Relaxed structures: In0.1875Al0.125Ga0.6875As/Al0.25Ga0.75As0.625P0.375 on GaAs(001)

Each layer is strained to the substrate's lattice, and an alloy is one quasirandom cell.

A superlattice of the two layers (Al9As39Ga34In5P9), relaxed in r2SCAN:
96
Lattice="7.9917 0 0 0 7.9917 0 0 0 33.9518" pbc="T T T"
Ga 7.985 3.991 0.735
In 0.004 0.01 0.761
In 3.99 0.01 0.769
Ga 4.001 3.991 0.772
As 1.975 3.99 2.18
As 6.015 3.99 2.192
As 1.994 0.004 2.394
As 5.996 0.004 2.388
Ga 6.014 2.049 3.698
Ga 1.976 2.054 3.695
Ga 1.975 5.937 3.686
Ga 6.013 5.942 3.687
As 3.994 2.102 5.06
As 3.994 5.889 5.053
As 7.99 5.982 5.143
As 0 2.006 5.152
Ga 0.001 3.997 6.561
Ga 3.995 3.998 6.558
Al 0 7.986 6.581
In 3.993 7.989 6.571
As 1.999 3.987 7.968
As 5.994 3.995 7.967
As 1.901 7.988 8.106
As 6.086 7.99 8.104
Al 1.984 2.04 9.444
Ga 6.009 2.049 9.447
Ga 1.984 5.936 9.44
Ga 6.008 5.941 9.444
As 3.993 2.089 10.831
As 3.995 5.906 10.833
As 0.004 2.108 10.865
As 0.001 5.886 10.866
In 4 0.001 12.367
In 7.99 0.001 12.371
Ga 0.001 3.997 12.389
Ga 3.995 3.997 12.351
As 2.007 3.998 13.81
As 5.985 3.998 13.797
As 2 0.001 13.991
As 5.993 0.001 13.996
Ga 2.002 2.043 15.304
Ga 5.99 2.053 15.296
Ga 5.99 5.941 15.298
Ga 2.003 5.952 15.306
As 4.001 2.029 16.716
As 7.988 2.036 16.707
As 4.001 5.964 16.72
As 7.988 5.958 16.711
Al 4.038 0.003 18.091
Ga 7.954 0.003 18.079
Ga 0.002 3.994 18.161
Ga 3.996 3.994 18.16
P 5.997 0.005 19.445
As 1.998 0.005 19.461
P 1.998 3.993 19.475
P 5.996 3.993 19.474
Al 5.995 1.998 20.777
Ga 1.995 2.051 20.84
Ga 1.995 5.943 20.823
Al 5.995 5.995 20.761
As 4.016 2.01 22.221
As 7.972 2.013 22.223
As 4.016 5.984 22.197
As 7.972 5.98 22.2
Ga 4.047 4.009 23.643
Ga 7.942 4.008 23.646
Ga 0.001 7.981 23.602
Al 3.996 7.981 23.597
As 1.997 4.013 25.009
P 5.995 4.014 25.009
As 2 7.973 25.004
As 5.992 7.976 25.003
Ga 5.995 2.048 26.335
Ga 1.997 1.996 26.38
Ga 5.996 5.947 26.404
Ga 1.996 5.994 26.452
P 4.011 5.989 27.749
As 4.011 2.002 27.758
As 7.978 2.004 27.758
P 7.977 5.987 27.752
Ga 3.997 4.046 29.112
Ga 7.99 4.046 29.117
Al 4.051 7.941 29.108
Ga 7.938 7.941 29.113
P 1.999 4.019 30.421
P 5.992 4.015 30.427
As 2.002 7.976 30.47
P 5.99 7.974 30.493
Al 5.99 2.034 31.753
Ga 1.999 2.075 31.787
Ga 1.999 5.923 31.827
Al 5.991 5.96 31.789
As 4.005 2.097 33.184
As 7.981 2.091 33.169
As 4.006 5.899 33.213
As 7.98 5.905 33.198
